Relaxed point defects in TiSO5 (Pnma)

Each is one defect in a periodic cell, named by the atoms that it adds and removes. Nearby atoms may have rearranged, and its site needn't be the most stable one. Unless it was free, the lattice is the bulk crystal's, which may come from another functional.

Ti in place of one O atom (O39S8Ti9, charge +4), loosely relaxed in r2SCAN:
56
Lattice="-7.2614 -6.4011 0 7.2614 -6.4011 0 0 -6.4011 7.3188" pbc="T T T"
O -0.281 -8.002 0.019
O 5.215 -4.903 0.041
O -5.219 -7.922 0.109
O -0.384 -1.681 0.197
S 1.021 -8.163 0.76
S 0.868 -1.676 0.974
O 2.725 -11.199 1.332
O 2.671 -4.966 1.305
Ti 1.019 -11.426 1.72
Ti -2.984 -11.233 1.778
O -2.732 -9.204 1.794
O 4.479 -9.133 1.798
Ti -2.724 -4.753 1.788
O 0.969 -2.872 1.792
O 0.799 -13.326 1.918
O -2.618 -6.827 1.886
Ti 0.758 -4.858 1.886
O 0.842 -7.173 1.981
O 4.681 -6.769 2.031
O -0.937 -4.81 2.329
O -0.311 -10.284 2.357
S -2.703 -8.041 2.665
S 4.54 -8.03 2.764
Ti 0.487 -8.824 3.2
O -3.881 -8.019 3.529
O -1.542 -14.596 3.625
O 1.639 -10.634 3.644
O -1.447 -8.134 3.573
O 3.283 -8.029 3.578
O -3.381 -11.125 3.717
O 4.027 -11.068 3.744
O 1.446 -4.818 3.725
S -4.6 -11.155 4.573
S 2.799 -10.999 4.552
O 0.822 -8.209 4.833
O 0.858 -14.438 4.925
O 2.539 -12.296 5.153
Ti 2.587 -14.306 5.349
O -4.579 -12.351 5.42
O -4.62 -9.971 5.42
Ti -0.893 -14.463 5.48
O -0.935 -12.425 5.491
O -0.941 -16.477 5.611
O -0.908 -10.062 5.61
O 2.883 -9.974 5.581
Ti 2.852 -7.92 5.602
O -0.906 -6.049 5.575
Ti -1.134 -8.033 5.695
O -2.746 -14.327 6.025
O -2.808 -7.988 5.992
S -0.934 -11.288 6.406
S 6.359 -11.27 6.44
O 0.373 -17.701 7.216
O -2.162 -11.282 7.241
O 2.154 -14.047 7.26
O 0.271 -11.356 7.276

Ti in place of one O atom (O39S8Ti9, charge +6), loosely relaxed in r2SCAN:
56
Lattice="-7.2614 -6.4011 0 7.2614 -6.4011 0 0 -6.4011 7.3188" pbc="T T T"
O 2.016 -8.176 0.112
O -5.232 -8.017 0.074
O -0.417 -7.984 0.096
O 5.315 -4.847 0.13
O -0.405 -1.683 0.209
S 0.801 -7.98 0.893
O -4.401 -4.932 1.049
S 0.871 -1.625 0.968
O 2.633 -4.818 1.194
Ti 1.269 -11.294 1.495
Ti -3.04 -11.32 1.737
O 0.835 -13.171 1.762
O 0.871 -6.842 1.791
Ti -2.592 -4.822 1.84
O 0.686 -9.223 1.859
O 4.483 -9.242 1.902
O -2.595 -6.941 1.939
O 4.535 -6.865 1.882
Ti 0.834 -4.761 1.877
O 0.922 -2.757 1.883
O -2.533 -9.35 1.983
O -0.913 -4.819 2.354
S -2.696 -8.12 2.764
S 4.502 -8.05 2.754
O -1.53 -14.442 3.586
O 1.407 -10.919 3.607
O -3.907 -8.119 3.577
O 3.296 -8.036 3.611
O -3.372 -11.33 3.683
O 3.819 -11.293 3.665
O -1.475 -8.142 3.744
O 1.467 -4.802 3.714
Ti 0.182 -9.31 3.813
S -4.575 -11.265 4.556
S 2.666 -11.203 4.557
O 0.864 -8.151 4.812
O 0.834 -14.552 4.989
O 2.427 -12.433 5.262
Ti 2.53 -14.526 5.432
Ti -0.945 -14.401 5.431
O -4.639 -12.433 5.426
O -4.483 -10.075 5.405
O -0.892 -10.016 5.446
O -0.847 -12.384 5.508
O 2.736 -10.068 5.457
O -1.09 -16.408 5.555
Ti 2.872 -7.988 5.589
O -0.904 -5.963 5.595
Ti -1.276 -7.842 5.832
O -2.744 -14.351 6.049
O 4.347 -14.261 6.187
S -0.901 -17.547 6.422
S -0.879 -11.221 6.388
O 0.423 -17.466 7.1
O -2.095 -11.163 7.201
O 0.329 -11.138 7.22

Ti in place of one O atom (O39S8Ti9, charge +3, atomic moments summing to 0.9 μB), loosely relaxed in r2SCAN:
56
Lattice="-7.2614 -6.4011 0 7.2614 -6.4011 0 0 -6.4011 7.3188" pbc="T T T"
O -0.336 -8.002 0.079
O 2.116 -7.93 0.06
O -0.319 -1.667 0.138
S 0.948 -1.678 0.885
S 0.905 -8.069 0.978
O 2.758 -4.89 1.291
O 2.715 -11.02 1.378
Ti 1.02 -11.435 1.676
Ti -2.879 -11.171 1.739
O 1.051 -2.855 1.714
O 0.915 -13.319 1.822
O -2.831 -9.135 1.782
O 4.588 -9.101 1.818
O 0.851 -6.782 1.779
O -2.702 -6.765 1.927
Ti 0.813 -4.869 1.868
Ti -2.714 -4.715 1.859
O 4.781 -6.727 1.952
O -0.537 -10.643 2.318
O -0.922 -4.724 2.296
S -2.797 -7.998 2.695
S 4.645 -7.96 2.736
O 3.375 -7.933 3.512
O -1.446 -14.488 3.611
O -1.547 -8.138 3.561
O -3.968 -7.977 3.563
O -3.318 -11.134 3.703
O 1.504 -4.726 3.697
O 3.944 -11.155 3.765
O 1.511 -10.996 3.771
Ti -0.038 -9.581 3.836
S -4.547 -11.153 4.541
S 2.762 -11.135 4.641
O 0.875 -8.285 4.717
O 0.874 -14.39 4.999
O -4.578 -12.36 5.365
O 2.662 -12.356 5.402
O -4.533 -10.001 5.435
Ti 2.841 -7.943 5.443
O -0.891 -16.433 5.531
Ti -0.862 -14.447 5.531
Ti 2.609 -14.396 5.52
O -0.956 -12.406 5.508
O -1.004 -10.062 5.527
O 2.813 -9.999 5.538
O -0.833 -5.975 5.495
Ti -1.113 -7.909 5.653
O -2.762 -14.377 5.935
O -2.798 -7.932 6.025
S -0.857 -17.61 6.378
S -0.965 -11.285 6.428
O 0.411 -17.628 7.16
O -2.177 -11.238 7.243
O 0.27 -11.218 7.209
O -5.167 -14.325 7.313
O 5.236 -11.245 7.259

Ti in place of one O atom (O39S8Ti9, charge +5, atomic moments summing to 0.9 μB), loosely relaxed in r2SCAN:
56
Lattice="-7.2614 -6.4011 0 7.2614 -6.4011 0 0 -6.4011 7.3188" pbc="T T T"
O 2.024 -8.145 0.106
O -5.198 -8.011 0.102
O -0.416 -8.002 0.099
O 5.303 -4.85 0.125
O -0.378 -1.663 0.212
S 0.806 -7.998 0.898
S -6.377 -8.018 0.976
O -4.4 -4.883 1.047
O 2.632 -4.825 1.195
Ti 1.271 -11.27 1.51
Ti -3.038 -11.302 1.732
O 0.86 -13.165 1.779
O 0.726 -9.229 1.842
O 0.857 -6.848 1.789
O 4.492 -9.238 1.902
O -2.656 -6.916 1.897
O 4.544 -6.855 1.876
Ti -2.603 -4.836 1.854
Ti 0.825 -4.77 1.886
O 0.929 -2.76 1.884
O -2.577 -9.322 1.96
O -0.913 -4.816 2.368
S 4.506 -8.042 2.749
S -2.723 -8.09 2.75
O -3.949 -8.092 3.547
O -1.527 -14.433 3.578
O 1.439 -10.965 3.586
O 3.294 -8.023 3.593
O -3.364 -11.32 3.678
O 3.839 -11.313 3.676
O -1.526 -8.086 3.702
O 1.478 -4.807 3.72
Ti 0.167 -9.294 3.866
S 2.658 -11.216 4.54
S -4.563 -11.255 4.561
O 0.881 -8.099 4.888
O 0.83 -14.569 5.003
O 2.439 -12.439 5.272
Ti 2.556 -14.498 5.438
Ti -0.941 -14.415 5.437
O -4.609 -12.418 5.435
O -4.473 -10.066 5.401
O 2.727 -10.079 5.438
O -0.846 -12.396 5.523
O -0.924 -10.032 5.496
O -1.095 -16.422 5.554
Ti 2.831 -7.988 5.577
O -0.903 -5.971 5.598
Ti -1.222 -7.893 5.78
O -2.76 -14.38 6.012
O -2.898 -7.919 6.118
S -0.904 -17.563 6.419
S -0.889 -11.24 6.41
O 0.409 -17.47 7.113
O -2.101 -11.212 7.229
O 0.322 -11.159 7.241

Ti in place of one S atom (O40S7Ti9, charge -2), relaxed in r2SCAN:
56
Lattice="-7.2614 -6.4011 0 7.2614 -6.4011 0 0 -6.4011 7.3188" pbc="T T T"
O -0.325 -8.077 0.112
O -5.156 -7.994 0.112
O 2.106 -8.003 0.114
O -0.326 -1.515 0.111
S -6.381 -7.981 0.946
S 0.881 -8.019 0.947
O 2.793 -11.203 1.445
O 2.664 -4.802 1.402
Ti 1.041 -11.203 1.705
Ti -2.566 -11.202 1.752
O -2.871 -9.178 1.772
O 0.928 -9.163 1.849
O 0.841 -6.824 1.787
O 4.393 -6.824 1.775
Ti 1.017 -4.801 1.836
O 0.84 -2.779 1.779
O 0.929 -13.242 1.853
O 4.585 -9.165 1.93
O -2.674 -6.838 1.935
Ti -2.591 -4.801 1.939
O -0.904 -11.201 2.305
O -0.91 -4.799 2.385
S -2.761 -8.072 2.712
S 4.501 -7.933 2.711
O -1.551 -14.144 3.523
O -1.553 -8.268 3.523
O -3.973 -8.016 3.552
O 3.289 -7.99 3.551
O -3.332 -11.199 3.786
O 1.556 -11.202 3.82
O 4 -11.198 3.838
O 1.487 -4.798 3.78
S -4.539 -11.2 4.606
S 2.754 -11.201 4.646
O 0.957 -14.268 5.004
O 0.957 -8.134 5.002
O -0.869 -16.166 5.156
O -0.873 -6.239 5.15
Ti -1.062 -14.4 5.462
Ti 2.6 -14.386 5.485
O -4.563 -12.382 5.466
O 2.808 -12.376 5.516
O -4.564 -10.022 5.47
O 2.804 -10.027 5.519
Ti -1.063 -8.005 5.461
Ti 2.6 -8.017 5.484
O -0.892 -12.366 5.576
O -0.886 -10.037 5.583
O -2.73 -14.358 5.99
O -2.729 -8.048 5.99
Ti 6.386 -11.204 6.198
S -0.895 -11.204 6.435
O 0.589 -17.607 7.278
O -2.1 -11.204 7.294
O 0.335 -11.209 7.253
O 4.948 -11.203 7.288

Ti in place of one S atom (O40S7Ti9, charge -1, atomic moments summing to 0.8 μB), loosely relaxed in r2SCAN:
56
Lattice="-7.2614 -6.4011 0 7.2614 -6.4011 0 0 -6.4011 7.3188" pbc="T T T"
O 0.645 -11.204 0.049
O -2.099 -4.806 0.01
O -0.329 -8.099 0.116
O 2.108 -8.039 0.123
O -5.154 -7.948 0.122
O -0.329 -1.495 0.111
S -6.385 -7.965 0.946
S 0.879 -8.031 0.949
O 2.689 -4.804 1.355
O 2.749 -11.208 1.499
Ti -2.656 -11.204 1.677
Ti 0.772 -11.2 1.831
O -2.856 -9.175 1.758
O 0.85 -6.815 1.767
O 4.412 -6.829 1.765
Ti 1.029 -4.799 1.821
O 0.851 -2.786 1.756
O 0.898 -13.246 1.885
O 0.906 -9.157 1.882
O 4.632 -9.172 1.932
O -2.621 -6.832 1.939
Ti -2.502 -4.801 1.945
O -0.946 -11.197 2.363
O -0.865 -4.797 2.428
S -2.747 -8.072 2.709
S 4.515 -7.937 2.711
O -1.546 -14.133 3.534
O -1.547 -8.289 3.532
O -3.966 -8.002 3.533
O 3.295 -8.002 3.534
O -3.322 -11.202 3.749
O 1.507 -4.788 3.746
O 1.535 -11.203 3.79
O 3.951 -11.199 3.76
S -4.52 -11.199 4.578
S 2.742 -11.201 4.622
O 0.953 -14.275 5.014
O 0.955 -8.134 5.014
O -0.857 -16.196 5.167
O -0.853 -6.214 5.151
O -4.555 -12.377 5.442
O -4.542 -10.024 5.449
Ti -1.065 -14.41 5.468
Ti 2.599 -14.396 5.48
O 2.802 -12.373 5.482
O 2.798 -10.031 5.485
Ti -1.059 -7.995 5.46
Ti 2.603 -8.006 5.48
O -0.91 -12.369 5.591
O -0.914 -10.036 5.597
O -2.73 -14.379 5.987
O -2.727 -8.017 5.984
Ti 6.463 -11.211 6.209
S -0.9 -11.204 6.44
O 0.328 -11.206 7.26
O 4.986 -11.212 7.269

S in place of one O atom (O39S9Ti8, charge +2), loosely relaxed in r2SCAN:
56
Lattice="-7.2614 -6.4011 0 7.2614 -6.4011 0 0 -6.4011 7.3188" pbc="T T T"
O -5.137 -8.081 0.024
O -0.324 -1.752 0.104
O 2.011 -8.223 0.16
O -0.451 -7.997 0.162
S 0.788 -7.996 0.929
S 0.924 -1.732 0.862
O 2.828 -11.093 1.226
O 2.769 -4.823 1.27
Ti 1.202 -11.48 1.718
Ti -2.879 -11.097 1.741
O 0.902 -13.369 1.764
O 4.603 -9.08 1.808
O 0.944 -6.807 1.771
Ti -2.652 -4.7 1.813
O 0.989 -2.88 1.763
O -2.79 -9.1 1.893
O -2.797 -6.742 1.863
O 4.769 -6.693 1.897
Ti 0.84 -4.82 1.854
O -0.482 -10.52 2.197
O -0.877 -4.796 2.312
S 0.493 -9.325 2.594
S -2.827 -7.907 2.745
S 4.606 -7.915 2.698
O -4.064 -7.918 3.543
O 3.338 -7.883 3.451
O -1.476 -14.421 3.585
O -1.644 -7.887 3.629
O 1.643 -11.637 3.661
O 4.015 -11.159 3.732
O -3.287 -11.144 3.686
O 1.545 -4.871 3.693
S 2.781 -11.293 4.549
S -4.503 -11.203 4.544
O 0.893 -7.885 4.981
O 0.907 -14.309 5.065
O 2.542 -10.038 5.244
O -4.423 -12.374 5.405
O -4.555 -10.017 5.38
Ti 2.556 -7.987 5.367
Ti -1.104 -14.447 5.506
Ti 2.558 -14.399 5.462
O 2.932 -12.373 5.524
O -0.831 -10.05 5.479
O -0.749 -16.442 5.555
O -0.977 -12.409 5.561
Ti -1.123 -8.02 5.558
O -0.964 -6 5.584
O -2.754 -14.533 5.941
O -2.745 -8.09 6.07
S -0.826 -17.618 6.412
S -0.896 -11.207 6.375
O 0.433 -17.72 7.196
O 0.326 -11.25 7.22
O -2.096 -11.106 7.241
O 5.271 -11.099 7.311

S in place of one O atom (O39S9Ti8, charge +4), loosely relaxed in r2SCAN:
56
Lattice="-7.2614 -6.4011 0 7.2614 -6.4011 0 0 -6.4011 7.3188" pbc="T T T"
O 0.255 -11.144 0.104
O -0.337 -8.001 0.138
O 2.13 -7.976 0.119
S 0.885 -1.746 0.772
S 0.904 -7.907 0.957
O 2.642 -4.804 1.25
O 2.651 -10.979 1.357
O 0.855 -13.357 1.637
O 0.882 -6.649 1.729
O 0.922 -2.839 1.729
Ti 1.119 -11.517 1.827
Ti -3.028 -11.142 1.753
O -2.951 -6.783 1.813
Ti -2.689 -4.741 1.83
O -2.784 -9.161 1.918
O 4.592 -9.08 1.855
O 4.804 -6.693 1.945
Ti 0.752 -4.758 1.869
O -0.99 -4.791 2.345
O -0.056 -10.058 2.684
S -2.888 -7.934 2.718
S 4.683 -7.924 2.738
S 1.046 -9.114 3.076
O -1.399 -14.442 3.617
O -4.1 -7.99 3.565
O 3.444 -7.857 3.57
O -1.692 -7.813 3.582
O -3.423 -11.229 3.707
O 1.413 -4.788 3.724
O 1.633 -11.687 3.751
O 4.013 -11.229 3.766
O 0.712 -8.235 4.215
S 2.801 -11.343 4.602
S -4.635 -11.235 4.568
O 0.899 -14.344 5.045
O 2.582 -10.047 5.276
O -4.668 -12.449 5.398
Ti -0.831 -14.426 5.506
Ti 2.627 -14.45 5.499
O -4.607 -10.067 5.451
O -0.99 -10.051 5.464
Ti -1.195 -8.016 5.487
Ti 2.955 -8.042 5.479
O -0.849 -16.448 5.604
O -1.011 -12.419 5.583
O 2.935 -12.406 5.593
O -0.846 -6.025 5.705
O -2.72 -14.497 6.025
O -2.78 -8.086 6.053
S -0.992 -11.193 6.387
S -0.907 -17.6 6.503
O -2.21 -11.151 7.245
O 0.218 -11.156 7.228
O -5.181 -14.524 7.252
O 5.121 -11.151 7.308
O -0.321 -8.194 7.282

S in place of one O atom (O39S9Ti8, charge +6), loosely relaxed in r2SCAN:
56
Lattice="-7.2614 -6.4011 0 7.2614 -6.4011 0 0 -6.4011 7.3188" pbc="T T T"
O -0.318 -8.013 0.075
O 2.117 -7.949 0.077
O -2.049 -4.933 0.077
O -0.251 -1.463 0.099
S 0.901 -7.977 0.91
S -6.331 -7.871 0.924
O 2.76 -4.853 1.352
O 1.175 -13.054 1.673
O 1.131 -2.659 1.689
Ti -2.76 -11.225 1.804
O 0.962 -9.161 1.783
O 0.854 -6.795 1.781
O 4.652 -6.848 1.817
Ti 1.05 -4.838 1.76
Ti 0.62 -11.078 1.931
O -2.77 -9.198 1.911
O 4.544 -9.241 1.882
O -2.831 -6.812 1.899
Ti -2.317 -4.775 2.058
O -0.957 -11.18 2.497
O -0.731 -4.683 2.553
S 4.53 -8.007 2.684
S -2.803 -8.022 2.777
O 3.188 -7.95 3.348
O 1.649 -11.193 3.58
O -4.021 -8.053 3.61
O -1.594 -7.942 3.616
O -1.673 -14.426 3.7
O -3.297 -11.322 3.839
O 4.042 -11.317 3.802
O 1.53 -4.775 3.771
S 2.766 -11.277 4.532
S -4.534 -11.158 4.586
O 0.689 -8.186 4.696
O 0.892 -14.486 4.955
Ti 2.318 -8.234 5.003
Ti -0.727 -14.385 5.441
O 2.631 -12.417 5.42
O 2.765 -10.058 5.375
Ti 2.724 -14.393 5.536
O -4.72 -12.495 5.485
Ti -1.109 -7.93 5.515
O -1.065 -16.361 5.604
O -0.838 -12.349 5.561
O -4.485 -10.09 5.559
O -0.882 -5.938 5.575
O -1.024 -9.976 5.672
O -2.783 -7.947 6.043
O -2.892 -13.911 6.341
S -0.96 -17.557 6.434
S -0.878 -11.189 6.445
S -3.836 -13.037 6.99
O -5.071 -14.247 7.137
O 0.252 -17.499 7.302
O 5.095 -11.237 7.297
O 0.363 -11.129 7.258

S in place of one O atom (O39S9Ti8, charge +8), loosely relaxed in r2SCAN:
56
Lattice="-7.2614 -6.4011 0 7.2614 -6.4011 0 0 -6.4011 7.3188" pbc="T T T"
O 5.163 -4.82 0.032
O -5.143 -7.952 0.091
O -0.284 -7.62 0.299
S 0.86 -1.581 0.839
S 0.965 -7.888 0.971
O 2.711 -11.263 1.288
O 1.771 -5.529 1.258
O 1.19 -9.111 1.624
O 0.86 -2.833 1.644
Ti 1.005 -11.402 1.784
O -2.699 -9.205 1.806
O -2.857 -6.806 1.788
Ti -2.829 -4.751 1.813
O 0.838 -13.304 1.85
O 4.529 -9.183 1.911
Ti -2.423 -11.192 1.984
O 1.391 -6.759 2.003
O 4.561 -6.785 2.049
O -0.989 -5.019 2.005
Ti 0.613 -4.519 2.347
O -0.812 -11.098 2.463
S -2.671 -7.985 2.605
S 4.53 -8.023 2.821
O -1.439 -7.896 3.431
O -3.876 -8.076 3.54
O -1.512 -14.526 3.693
O 3.325 -8.069 3.665
O 1.579 -11.218 3.773
O 4.04 -11.159 3.803
O -3.42 -11.047 3.848
O 1.404 -4.978 4.027
S 2.797 -11.05 4.54
S -4.577 -11.254 4.745
O 0.966 -7.962 4.924
O 0.901 -13.793 5.081
O -0.695 -10.032 5.284
Ti -0.755 -7.776 5.291
Ti 3.141 -14.7 5.359
O -1.264 -12.37 5.43
O 2.838 -12.433 5.505
Ti 2.665 -7.956 5.534
O -1.023 -5.887 5.483
Ti -1.207 -14.547 5.584
O -4.364 -12.413 5.598
O -4.713 -10.074 5.636
O 2.738 -10.043 5.55
O -0.717 -16.373 5.764
S -1.456 -11.053 5.911
O -2.535 -8.265 5.899
S 1.328 -12.786 6.049
O -2.772 -14.551 6.169
S -0.897 -17.637 6.504
O -2.301 -10.803 7.013
O 2.08 -13.939 7.167
O 0.337 -17.838 7.283
O -0.322 -7.934 7.299

S in place of one O atom (O39S9Ti8, charge +3, atomic moments summing to 0.7 μB), loosely relaxed in r2SCAN:
56
Lattice="-7.2614 -6.4011 0 7.2614 -6.4011 0 0 -6.4011 7.3188" pbc="T T T"
O -0.345 -1.785 0.056
O 0.216 -11.105 0.174
S 0.895 -8.013 0.802
S 0.882 -1.733 0.854
O 2.641 -4.785 1.222
O 2.644 -11.016 1.399
O 0.838 -13.334 1.711
O 0.854 -6.747 1.658
Ti -3.034 -11.139 1.751
O 4.485 -9.07 1.811
O -2.824 -6.796 1.803
Ti 0.745 -4.871 1.793
Ti -2.7 -4.74 1.801
O 0.942 -2.862 1.758
Ti 1.088 -11.453 1.926
O -2.653 -9.175 1.939
O 4.745 -6.688 1.911
O -0.984 -4.735 2.287
S -2.779 -7.935 2.722
S 4.615 -7.925 2.707
O -0.028 -10.066 2.868
S 0.971 -8.971 3.286
O -1.444 -14.474 3.541
O -4.021 -7.989 3.514
O -1.611 -7.8 3.623
O 3.409 -7.825 3.571
O -3.449 -11.231 3.692
O 4.065 -11.199 3.738
O 1.392 -4.874 3.678
O 1.693 -11.681 3.801
S -4.674 -11.253 4.541
S 2.881 -11.335 4.613
O 0.754 -8.347 4.67
O 0.894 -14.331 4.912
O 2.697 -10.07 5.335
Ti -0.826 -14.418 5.429
Ti 2.624 -14.436 5.424
O -4.678 -12.442 5.404
O -4.681 -10.069 5.396
O -1.058 -12.396 5.457
O -1.054 -10.045 5.49
Ti 2.918 -8.038 5.516
O -0.832 -16.459 5.599
O 3.06 -12.42 5.566
Ti -1.178 -8.012 5.575
O -0.845 -6.025 5.777
O -2.727 -14.479 5.984
O -2.802 -8.138 6.036
S -1.032 -11.228 6.338
S -0.91 -17.576 6.536
O 2.115 -14.236 7.249
O -2.236 -11.229 7.217
O 0.192 -11.225 7.17
O -5.191 -14.476 7.311
O -0.361 -14.282 7.271
O 5.095 -11.107 7.306

S in place of one O atom (O39S9Ti8, charge +5, atomic moments summing to 0.7 μB), loosely relaxed in r2SCAN:
56
Lattice="-7.2614 -6.4011 0 7.2614 -6.4011 0 0 -6.4011 7.3188" pbc="T T T"
O 0.209 -11.119 0.128
O 2.162 -7.966 0.142
O -0.339 -7.997 0.156
S 0.904 -1.73 0.785
S 0.915 -7.802 0.863
O 2.607 -4.831 1.239
O 2.648 -10.95 1.352
O 0.897 -13.335 1.636
Ti -3.054 -11.165 1.724
Ti 1.12 -11.49 1.811
O 4.582 -9.095 1.829
O -2.91 -6.804 1.812
O 0.883 -6.698 1.808
Ti -2.69 -4.756 1.826
O 0.928 -2.817 1.76
O -2.739 -9.184 1.914
O 4.776 -6.707 1.913
Ti 0.742 -4.708 1.888
O -0.99 -4.791 2.355
O -0.054 -9.958 2.713
S -2.846 -7.957 2.706
S 4.659 -7.937 2.703
S 1.008 -9.027 3.135
O -4.091 -8.018 3.53
O -1.396 -14.446 3.569
O 3.446 -7.88 3.568
O -1.686 -7.839 3.615
O 1.61 -11.642 3.729
O -3.424 -11.252 3.684
O 1.411 -4.809 3.728
O 4.002 -11.237 3.75
O 0.736 -8.218 4.317
S -4.624 -11.256 4.557
S 2.79 -11.339 4.587
O 0.906 -14.352 5.069
O 2.583 -10.041 5.262
Ti 2.651 -14.476 5.394
Ti -0.856 -14.443 5.409
O -4.651 -12.462 5.397
O -4.588 -10.078 5.432
O -0.986 -10.057 5.502
Ti -1.226 -8.016 5.549
Ti 2.978 -8.042 5.505
O -0.853 -16.442 5.594
O -0.994 -12.436 5.579
O 2.909 -12.419 5.559
O -0.857 -6.023 5.716
O -2.69 -14.499 6.043
O -2.813 -8.078 6.103
S -0.991 -11.219 6.398
S -0.934 -17.591 6.5
O -2.212 -11.191 7.25
O -5.163 -14.544 7.265
O 0.218 -11.201 7.256
O 5.077 -11.136 7.278
O -0.311 -8.182 7.31

S in place of one O atom (O39S9Ti8, charge +7, atomic moments summing to 0.7 μB), loosely relaxed in r2SCAN:
56
Lattice="-7.2614 -6.4011 0 7.2614 -6.4011 0 0 -6.4011 7.3188" pbc="T T T"
O -1.843 -4.666 0.014
O -5.108 -7.878 0.064
O -0.329 -7.745 0.239
S 0.91 -1.556 0.834
S 0.904 -7.946 0.955
O 1.392 -5.587 1.35
O 2.737 -11.286 1.351
O 1.178 -9.18 1.576
O 0.943 -2.822 1.608
Ti -2.749 -4.774 1.713
Ti 1.014 -11.378 1.759
O -2.689 -9.188 1.783
O 4.482 -9.16 1.801
O -2.717 -6.8 1.807
O 0.867 -13.292 1.853
Ti -2.416 -11.191 1.903
O 4.542 -6.777 1.993
O 1.168 -6.866 2.052
O -0.822 -11.109 2.435
Ti 0.534 -4.394 2.521
S -2.613 -7.997 2.617
O -1.102 -4.823 2.636
S 4.512 -8.036 2.737
O -3.826 -8.035 3.544
O -1.393 -7.988 3.455
O -1.519 -14.554 3.599
O -3.614 -11.035 3.564
O 3.321 -8.083 3.606
O 1.504 -11.217 3.775
O 3.963 -11.111 3.814
O 1.324 -4.967 4.16
S 2.73 -11.016 4.527
S -4.553 -11.245 4.66
O 0.997 -7.872 4.908
O 0.935 -13.845 5.092
Ti -0.72 -7.896 5.331
Ti 3.154 -14.647 5.369
O -1.156 -12.383 5.402
Ti -1.197 -14.504 5.493
O -4.213 -12.403 5.476
O 2.779 -12.399 5.531
O -0.628 -10.012 5.473
O 2.629 -10.005 5.54
Ti 2.7 -7.942 5.492
O -1.004 -5.942 5.484
O -4.543 -10.073 5.575
O -0.715 -16.384 5.669
S -1.581 -11.058 5.874
O -2.55 -8.191 5.973
O -2.753 -14.567 6.113
S 1.278 -12.787 6.055
S -0.874 -17.639 6.431
O 0.355 -17.803 7.245
O 2.051 -13.911 7.218
O 5.185 -11.185 7.293
O -0.284 -7.915 7.314

S in place of one Ti atom (O40S9Ti7, charge +2), loosely relaxed in r2SCAN:
56
Lattice="-7.2614 -6.4011 0 7.2614 -6.4011 0 0 -6.4011 7.3188" pbc="T T T"
O -5.16 -7.907 0.089
O -0.339 -1.555 0.119
O 2.151 -8.215 0.169
O -0.298 -8.264 0.258
S 0.947 -8.023 0.952
S -6.373 -7.947 0.952
O 2.802 -4.856 1.211
O 2.173 -11.069 1.526
Ti -2.78 -11.229 1.65
O 0.936 -2.914 1.615
O 0.951 -6.796 1.711
O -2.659 -9.212 1.829
Ti 0.996 -4.744 1.755
O 4.549 -9.208 1.869
O -2.762 -6.821 1.902
O 4.662 -6.822 1.871
Ti -2.492 -4.821 1.872
O 0.891 -13.388 1.979
O -0.288 -11.029 2.149
O 1.03 -9.025 2.224
S 1.054 -10.634 2.265
O -0.868 -4.846 2.355
S -2.731 -8.045 2.726
S 4.558 -8.011 2.736
O -3.982 -8.094 3.507
O 3.325 -7.982 3.527
O -1.502 -14.454 3.596
O -3.236 -11.214 3.616
O -1.539 -8.039 3.587
O 1.599 -4.794 3.631
O 3.815 -11.153 3.676
O 1.339 -10.838 3.823
S -4.444 -11.21 4.475
S 2.738 -11.116 4.637
O 0.904 -8.026 5.022
O 0.897 -14.48 5.104
O -4.438 -12.372 5.343
O 2.541 -12.358 5.317
O -4.412 -10.045 5.349
O -1.091 -16.461 5.402
Ti 2.578 -14.496 5.393
O -1.031 -6.007 5.389
Ti -1.117 -14.493 5.524
O 2.801 -10.004 5.539
Ti 2.546 -7.918 5.493
O -0.937 -12.431 5.56
O -0.985 -10.052 5.572
Ti -1.103 -7.977 5.576
O -2.736 -14.401 6.046
O -2.773 -7.955 6.008
S 6.437 -11.233 6.251
S -0.936 -11.245 6.39
O 0.449 -17.605 6.87
O 0.293 -11.254 7.219
O -2.132 -11.26 7.304
O 5.3 -11.258 7.271
